Relaxed crystal structures

TiTaW2 (Fm-3m), relaxed in r2SCAN:
{"group": "Fm-3m", "cell": {"a": 6.397}, "sites": [["Ti", "4a", 0, 0, 0], ["Ta", "4b", 0.5, 0.5, 0.5], ["W", "8c", 0.25, 0.25, 0.25]]}

TiW3 (R-3m), relaxed in r2SCAN:
{"group": "R-3m", "cell": {"a": 4.496, "c": 21.786}, "sites": [["Ti", "6c", 0, 0, 0.3116], ["W", "6c", 0, 0, 0.0624], ["W", "6c", 0, 0, 0.1866], ["W", "6c", 0, 0, 0.4376]]}

TiW2 (I4/mmm), relaxed in r2SCAN:
{"group": "I4/mmm", "cell": {"a": 3.161, "c": 9.565}, "sites": [["Ti", "2a", 0, 0, 0], ["W", "4e", 0, 0, 0.3269]]}
